Relaxed crystal structures

Sm2RhCu (P21/m), relaxed in r2SCAN:
{"group": "P2_1/m", "cell": {"a": 5.626, "b": 4.412, "c": 7.642, "beta": 110.18}, "sites": [["Sm", "2e", 0.2197, 0.25, 0.4341], ["Sm", "2e", 0.2275, 0.25, 0.9287], ["Rh", "2e", 0.657, 0.25, 0.286], ["Cu", "2e", 0.6488, 0.25, 0.7879]]}

BaCu (P63/mmc), relaxed in PBEsol:
{"group": "P6_3/mmc", "cell": {"a": 4.377, "c": 16.149}, "sites": [["Ba", "4f", "1/3", "2/3", 0.6244], ["Cu", "2b", 0, 0, 0.25], ["Cu", "2c", "1/3", "2/3", 0.25]]}

BaRhCu2Al2 (P4/nmm), relaxed in r2SCAN:
{"group": "P4/nmm", "origin": 2, "cell": {"a": 4.113, "c": 15.06}, "sites": [["Rh", "2a", 0.75, 0.25, 0], ["Al", "2c", 0.25, 0.25, 0.1025], ["Al", "2c", 0.25, 0.25, 0.898], ["Cu", "4f", 0.75, 0.25, 0.1974], ["Ba", "2c", 0.25, 0.25, 0.3703]]}

RhCuAl2 (P4/mmm), relaxed in r2SCAN:
{"group": "P4/mmm", "cell": {"a": 2.965, "c": 5.956}, "sites": [["Rh", "1a", 0, 0, 0], ["Cu", "1b", 0, 0, 0.5], ["Al", "2h", 0.5, 0.5, 0.2508]]}

KSm3Cu8Si8 (P4/mmm), relaxed in r2SCAN:
{"group": "P4/mmm", "cell": {"a": 4.051, "c": 19.877}, "sites": [["K", "1a", 0, 0, 0], ["Si", "2h", 0.5, 0.5, 0.0642], ["Cu", "4i", 0, 0.5, 0.1294], ["Si", "2g", 0, 0, 0.1928], ["Sm", "2h", 0.5, 0.5, 0.2528], ["Si", "2g", 0, 0, 0.3126], ["Cu", "4i", 0, 0.5, 0.3766], ["Si", "2h", 0.5, 0.5, 0.4401], ["Sm", "1b", 0, 0, 0.5]]}

KSm3Cu8Si6As2 (P4/mmm), relaxed in r2SCAN:
{"group": "P4/mmm", "cell": {"a": 4.035, "c": 21.087}, "sites": [["K", "1a", 0, 0, 0], ["As", "2h", 0.5, 0.5, 0.088], ["Cu", "4i", 0, 0.5, 0.1507], ["Si", "2g", 0, 0, 0.2107], ["Sm", "2h", 0.5, 0.5, 0.2645], ["Si", "2g", 0, 0, 0.3228], ["Cu", "4i", 0, 0.5, 0.3834], ["Si", "2h", 0.5, 0.5, 0.4434], ["Sm", "1b", 0, 0, 0.5]]}

KSm3Ni2Cu6Si6As2 (P-4m2), relaxed in r2SCAN:
{"group": "P-4m2", "cell": {"a": 4.031, "c": 20.917}, "sites": [["K", "1a", 0, 0, 0], ["As", "2f", 0.5, 0.5, 0.0904], ["Cu", "2g", 0, 0.5, 0.1537], ["Cu", "2g", 0, 0.5, 0.8474], ["Si", "2e", 0, 0, 0.214], ["Sm", "2f", 0.5, 0.5, 0.2673], ["Si", "2e", 0, 0, 0.3281], ["Ni", "2g", 0, 0.5, 0.3845], ["Cu", "2g", 0, 0.5, 0.6149], ["Si", "2f", 0.5, 0.5, 0.4419], ["Sm", "1d", 0, 0, 0.5]]}

CsCa2SmCu8Si6As2 (P4/mmm), relaxed in r2SCAN:
{"group": "P4/mmm", "cell": {"a": 4.037, "c": 22.082}, "sites": [["Cs", "1a", 0, 0, 0], ["As", "2h", 0.5, 0.5, 0.1064], ["Cu", "4i", 0, 0.5, 0.1663], ["Si", "2g", 0, 0, 0.2241], ["Ca", "2h", 0.5, 0.5, 0.2762], ["Si", "2g", 0, 0, 0.3313], ["Cu", "4i", 0, 0.5, 0.3887], ["Si", "2h", 0.5, 0.5, 0.4461], ["Sm", "1b", 0, 0, 0.5]]}

Ni3Cu2Be4Bi (P4/nmm), relaxed in r2SCAN:
{"group": "P4/nmm", "origin": 2, "cell": {"a": 3.679, "c": 17.658}, "sites": [["Ni", "2a", 0.75, 0.25, 0], ["Be", "2c", 0.25, 0.25, 0.0738], ["Be", "2c", 0.25, 0.25, 0.927], ["Ni", "4f", 0.75, 0.25, 0.1459], ["Be", "2c", 0.25, 0.25, 0.2171], ["Be", "2c", 0.25, 0.25, 0.7845], ["Cu", "4f", 0.75, 0.25, 0.2948], ["Bi", "2c", 0.25, 0.25, 0.4112]]}

Ni3Cu2Be4In (P4/nmm), relaxed in r2SCAN:
{"group": "P4/nmm", "origin": 2, "cell": {"a": 3.588, "c": 17.176}, "sites": [["Ni", "2a", 0.75, 0.25, 0], ["Be", "2c", 0.25, 0.25, 0.0781], ["Be", "2c", 0.25, 0.25, 0.9217], ["Ni", "4f", 0.75, 0.25, 0.1558], ["Be", "2c", 0.25, 0.25, 0.2322], ["Be", "2c", 0.25, 0.25, 0.7667], ["Cu", "4f", 0.75, 0.25, 0.3182], ["In", "2c", 0.25, 0.25, 0.443]]}

NiCu2Be2Ga (I4/mmm), relaxed in r2SCAN:
{"group": "I4/mmm", "cell": {"a": 2.708, "c": 35.167}, "sites": [["Ga", "4e", 0, 0, 0.0352], ["Cu", "4e", 0, 0, 0.4173], ["Be", "4e", 0, 0, 0.1218], ["Ni", "4e", 0, 0, 0.3452], ["Be", "4e", 0, 0, 0.1895], ["Cu", "4e", 0, 0, 0.2731]]}

Ni2Cu7Be8Pb (P4/nmm), relaxed in r2SCAN:
{"group": "P4/nmm", "origin": 2, "cell": {"a": 3.709, "c": 28.315}, "sites": [["Cu", "2a", 0.75, 0.25, 0], ["Be", "2c", 0.25, 0.25, 0.0487], ["Be", "2c", 0.25, 0.25, 0.9513], ["Cu", "4f", 0.75, 0.25, 0.0967], ["Be", "2c", 0.25, 0.25, 0.145], ["Be", "2c", 0.25, 0.25, 0.855], ["Cu", "4f", 0.75, 0.25, 0.1943], ["Be", "2c", 0.25, 0.25, 0.2437], ["Be", "2c", 0.25, 0.25, 0.7565], ["Ni", "4f", 0.75, 0.25, 0.2879], ["Be", "2c", 0.25, 0.25, 0.3318], ["Be", "2c", 0.25, 0.25, 0.6683], ["Cu", "4f", 0.75, 0.25, 0.3809], ["Pb", "2c", 0.25, 0.25, 0.4571]]}

NiCu4Be4Tl (P4/nmm), relaxed in r2SCAN:
{"group": "P4/nmm", "origin": 2, "cell": {"a": 3.619, "c": 18.042}, "sites": [["Ni", "2a", 0.75, 0.25, 0], ["Be", "2c", 0.25, 0.25, 0.0722], ["Be", "2c", 0.25, 0.25, 0.928], ["Cu", "4f", 0.75, 0.25, 0.1527], ["Be", "2c", 0.25, 0.25, 0.2331], ["Be", "2c", 0.25, 0.25, 0.7664], ["Cu", "4f", 0.75, 0.25, 0.3124], ["Tl", "2c", 0.25, 0.25, 0.4384]]}

Ni2Cu7Be8Sn (P4/nmm), relaxed in r2SCAN:
{"group": "P4/nmm", "origin": 2, "cell": {"a": 3.713, "c": 27.583}, "sites": [["Cu", "2a", 0.75, 0.25, 0], ["Be", "2c", 0.25, 0.25, 0.05], ["Be", "2c", 0.25, 0.25, 0.95], ["Cu", "4f", 0.75, 0.25, 0.099], ["Be", "2c", 0.25, 0.25, 0.1485], ["Be", "2c", 0.25, 0.25, 0.8514], ["Cu", "4f", 0.75, 0.25, 0.199], ["Be", "2c", 0.25, 0.25, 0.2495], ["Be", "2c", 0.25, 0.25, 0.7505], ["Ni", "4f", 0.75, 0.25, 0.2951], ["Be", "2c", 0.25, 0.25, 0.3396], ["Be", "2c", 0.25, 0.25, 0.6599], ["Cu", "4f", 0.75, 0.25, 0.3904], ["Sn", "2c", 0.25, 0.25, 0.4634]]}

Pd2Cu8Be9Pb (P4/nmm), relaxed in r2SCAN:
{"group": "P4/nmm", "origin": 2, "cell": {"a": 3.828, "c": 30.714}, "sites": [["Be", "2c", 0.25, 0.25, -0.0001], ["Pd", "4f", 0.75, 0.25, 0.0475], ["Be", "2c", 0.25, 0.25, 0.0959], ["Be", "2c", 0.25, 0.25, 0.904], ["Cu", "4f", 0.75, 0.25, 0.1382], ["Be", "2c", 0.25, 0.25, 0.1809], ["Be", "2c", 0.25, 0.25, 0.819], ["Cu", "4f", 0.75, 0.25, 0.2242], ["Be", "2c", 0.25, 0.25, 0.2668], ["Be", "2c", 0.25, 0.25, 0.7335], ["Cu", "4f", 0.75, 0.25, 0.3097], ["Be", "2c", 0.25, 0.25, 0.3522], ["Be", "2c", 0.25, 0.25, 0.648], ["Cu", "4f", 0.75, 0.25, 0.3944], ["Pb", "2c", 0.25, 0.25, 0.4626]]}

Ni4Cu20Be22PbSn (P4mm), relaxed in r2SCAN:
{"group": "P4mm", "cell": {"a": 3.698, "c": 36.472}, "sites": [["Sn", "1a", 0, 0, 0.0323], ["Cu", "2c", 0.5, 0, 0.0875], ["Be", "1a", 0, 0, 0.1259], ["Be", "1b", 0.5, 0.5, 0.1258], ["Cu", "2c", 0.5, 0, 0.1632], ["Be", "1a", 0, 0, 0.201], ["Be", "1b", 0.5, 0.5, 0.2009], ["Cu", "2c", 0.5, 0, 0.2393], ["Be", "1a", 0, 0, 0.2774], ["Be", "1b", 0.5, 0.5, 0.2773], ["Cu", "2c", 0.5, 0, 0.3149], ["Be", "1a", 0, 0, 0.3529], ["Be", "1b", 0.5, 0.5, 0.3529], ["Cu", "2c", 0.5, 0, 0.3913], ["Be", "1a", 0, 0, 0.4296], ["Be", "1b", 0.5, 0.5, 0.4296], ["Ni", "2c", 0.5, 0, 0.4646], ["Be", "1a", 0, 0, 0.5], ["Be", "1b", 0.5, 0.5, 0.5], ["Ni", "2c", 0.5, 0, 0.5355], ["Be", "1a", 0, 0, 0.5703], ["Be", "1b", 0.5, 0.5, 0.5703], ["Cu", "2c", 0.5, 0, 0.6086], ["Be", "1a", 0, 0, 0.647], ["Be", "1b", 0.5, 0.5, 0.647], ["Cu", "2c", 0.5, 0, 0.6849], ["Be", "1a", 0, 0, 0.7225], ["Be", "1b", 0.5, 0.5, 0.7225], ["Cu", "2c", 0.5, 0, 0.7606], ["Be", "1a", 0, 0, 0.7987], ["Be", "1b", 0.5, 0.5, 0.7987], ["Cu", "2c", 0.5, 0, 0.8364], ["Be", "1a", 0, 0, 0.8741], ["Be", "1b", 0.5, 0.5, 0.874], ["Cu", "2c", 0.5, 0, 0.912], ["Pb", "1b", 0.5, 0.5, 0.9728]]}

Ni2Cu7Be8Pb (P4/nmm), relaxed in PBEsol:
{"group": "P4/nmm", "origin": 2, "cell": {"a": 3.696, "c": 28.095}, "sites": [["Cu", "2a", 0.75, 0.25, 0], ["Be", "2c", 0.25, 0.25, 0.049], ["Be", "2c", 0.25, 0.25, 0.951], ["Cu", "4f", 0.75, 0.25, 0.0971], ["Be", "2c", 0.25, 0.25, 0.1458], ["Be", "2c", 0.25, 0.25, 0.8542], ["Cu", "4f", 0.75, 0.25, 0.1953], ["Be", "2c", 0.25, 0.25, 0.2448], ["Be", "2c", 0.25, 0.25, 0.7553], ["Ni", "4f", 0.75, 0.25, 0.2893], ["Be", "2c", 0.25, 0.25, 0.3334], ["Be", "2c", 0.25, 0.25, 0.6665], ["Cu", "4f", 0.75, 0.25, 0.3827], ["Pb", "2c", 0.25, 0.25, 0.4593]]}

Ni4Cu14Be16TlBi (P4mm), relaxed in PBEsol:
{"group": "P4mm", "cell": {"a": 3.698, "c": 28.003}, "sites": [["Bi", "1a", 0, 0, 0.0422], ["Cu", "2c", 0.5, 0, 0.1167], ["Be", "1a", 0, 0, 0.1661], ["Be", "1b", 0.5, 0.5, 0.1661], ["Ni", "2c", 0.5, 0, 0.2098], ["Be", "1a", 0, 0, 0.2547], ["Be", "1b", 0.5, 0.5, 0.2547], ["Cu", "2c", 0.5, 0, 0.3043], ["Be", "1a", 0, 0, 0.3539], ["Be", "1b", 0.5, 0.5, 0.3538], ["Cu", "2c", 0.5, 0, 0.4027], ["Be", "1a", 0, 0, 0.4509], ["Be", "1b", 0.5, 0.5, 0.4509], ["Cu", "2c", 0.5, 0, 0.5], ["Be", "1a", 0, 0, 0.5492], ["Be", "1b", 0.5, 0.5, 0.5493], ["Cu", "2c", 0.5, 0, 0.5975], ["Be", "1a", 0, 0, 0.6461], ["Be", "1b", 0.5, 0.5, 0.6462], ["Cu", "2c", 0.5, 0, 0.6957], ["Be", "1a", 0, 0, 0.7456], ["Be", "1b", 0.5, 0.5, 0.7455], ["Ni", "2c", 0.5, 0, 0.7901], ["Be", "1a", 0, 0, 0.8351], ["Be", "1b", 0.5, 0.5, 0.8343], ["Cu", "2c", 0.5, 0, 0.8842], ["Tl", "1b", 0.5, 0.5, 0.9621]]}

Ni4Cu20Be22PbSn (P4mm), relaxed in r2SCAN:
{"group": "P4mm", "cell": {"a": 3.728, "c": 35.94}, "sites": [["Sn", "1a", 0, 0, 0.0333], ["Cu", "2c", 0.5, 0, 0.0883], ["Be", "1a", 0, 0, 0.1271], ["Be", "1b", 0.5, 0.5, 0.127], ["Ni", "2c", 0.5, 0, 0.1611], ["Be", "1a", 0, 0, 0.1958], ["Be", "1b", 0.5, 0.5, 0.1959], ["Cu", "2c", 0.5, 0, 0.2344], ["Be", "1a", 0, 0, 0.2729], ["Be", "1b", 0.5, 0.5, 0.2729], ["Cu", "2c", 0.5, 0, 0.3106], ["Be", "1a", 0, 0, 0.3482], ["Be", "1b", 0.5, 0.5, 0.3482], ["Cu", "2c", 0.5, 0, 0.3863], ["Be", "1a", 0, 0, 0.4243], ["Be", "1b", 0.5, 0.5, 0.4243], ["Cu", "2c", 0.5, 0, 0.4619], ["Be", "1a", 0, 0, 0.5], ["Be", "1b", 0.5, 0.5, 0.4999], ["Cu", "2c", 0.5, 0, 0.538], ["Be", "1a", 0, 0, 0.5757], ["Be", "1b", 0.5, 0.5, 0.5757], ["Cu", "2c", 0.5, 0, 0.6136], ["Be", "1a", 0, 0, 0.6518], ["Be", "1b", 0.5, 0.5, 0.6518], ["Cu", "2c", 0.5, 0, 0.6893], ["Be", "1a", 0, 0, 0.727], ["Be", "1b", 0.5, 0.5, 0.727], ["Cu", "2c", 0.5, 0, 0.7655], ["Be", "1a", 0, 0, 0.8041], ["Be", "1b", 0.5, 0.5, 0.8042], ["Ni", "2c", 0.5, 0, 0.8388], ["Be", "1a", 0, 0, 0.8734], ["Be", "1b", 0.5, 0.5, 0.8731], ["Cu", "2c", 0.5, 0, 0.9117], ["Pb", "1b", 0.5, 0.5, 0.9724]]}

Ni4Cu20Be22PbSn (Amm2), relaxed in r2SCAN:
{"group": "Amm2", "cell": {"a": 3.732, "b": 3.724, "c": 72.572}, "sites": [["Sn", "2a", 0, 0, 0.017], ["Cu", "2b", 0.5, 0, 0.0438], ["Cu", "2a", 0, 0, 0.5434], ["Be", "2a", 0, 0, 0.0629], ["Be", "2b", 0.5, 0, 0.5629], ["Ni", "2b", 0.5, 0, 0.0798], ["Ni", "2a", 0, 0, 0.5796], ["Be", "2a", 0, 0, 0.0969], ["Be", "2b", 0.5, 0, 0.5969], ["Cu", "2b", 0.5, 0, 0.116], ["Cu", "2a", 0, 0, 0.616], ["Be", "2a", 0, 0, 0.1351], ["Be", "2b", 0.5, 0, 0.6351], ["Cu", "2b", 0.5, 0, 0.1538], ["Cu", "2a", 0, 0, 0.6538], ["Be", "2a", 0, 0, 0.1724], ["Be", "2b", 0.5, 0, 0.6724], ["Cu", "2b", 0.5, 0, 0.1913], ["Cu", "2a", 0, 0, 0.6913], ["Be", "2a", 0, 0, 0.2102], ["Be", "2b", 0.5, 0, 0.7102], ["Cu", "2b", 0.5, 0, 0.2288], ["Cu", "2a", 0, 0, 0.7288], ["Be", "2a", 0, 0, 0.2476], ["Be", "2b", 0.5, 0, 0.7476], ["Cu", "2b", 0.5, 0, 0.2664], ["Cu", "2a", 0, 0, 0.7664], ["Be", "2a", 0, 0, 0.2851], ["Be", "2b", 0.5, 0, 0.7851], ["Cu", "2b", 0.5, 0, 0.3039], ["Cu", "2a", 0, 0, 0.8039], ["Be", "2a", 0, 0, 0.3228], ["Be", "2b", 0.5, 0, 0.8228], ["Cu", "2b", 0.5, 0, 0.3414], ["Cu", "2a", 0, 0, 0.8415], ["Be", "2a", 0, 0, 0.3602], ["Be", "2b", 0.5, 0, 0.8602], ["Cu", "2b", 0.5, 0, 0.3792], ["Cu", "2a", 0, 0, 0.8792], ["Be", "2a", 0, 0, 0.3983], ["Be", "2b", 0.5, 0, 0.8983], ["Ni", "2b", 0.5, 0, 0.4156], ["Ni", "2a", 0, 0, 0.9154], ["Be", "2a", 0, 0, 0.4325], ["Be", "2b", 0.5, 0, 0.9324], ["Cu", "2b", 0.5, 0, 0.4519], ["Cu", "2a", 0, 0, 0.9513], ["Pb", "2b", 0.5, 0, 0.9811]]}
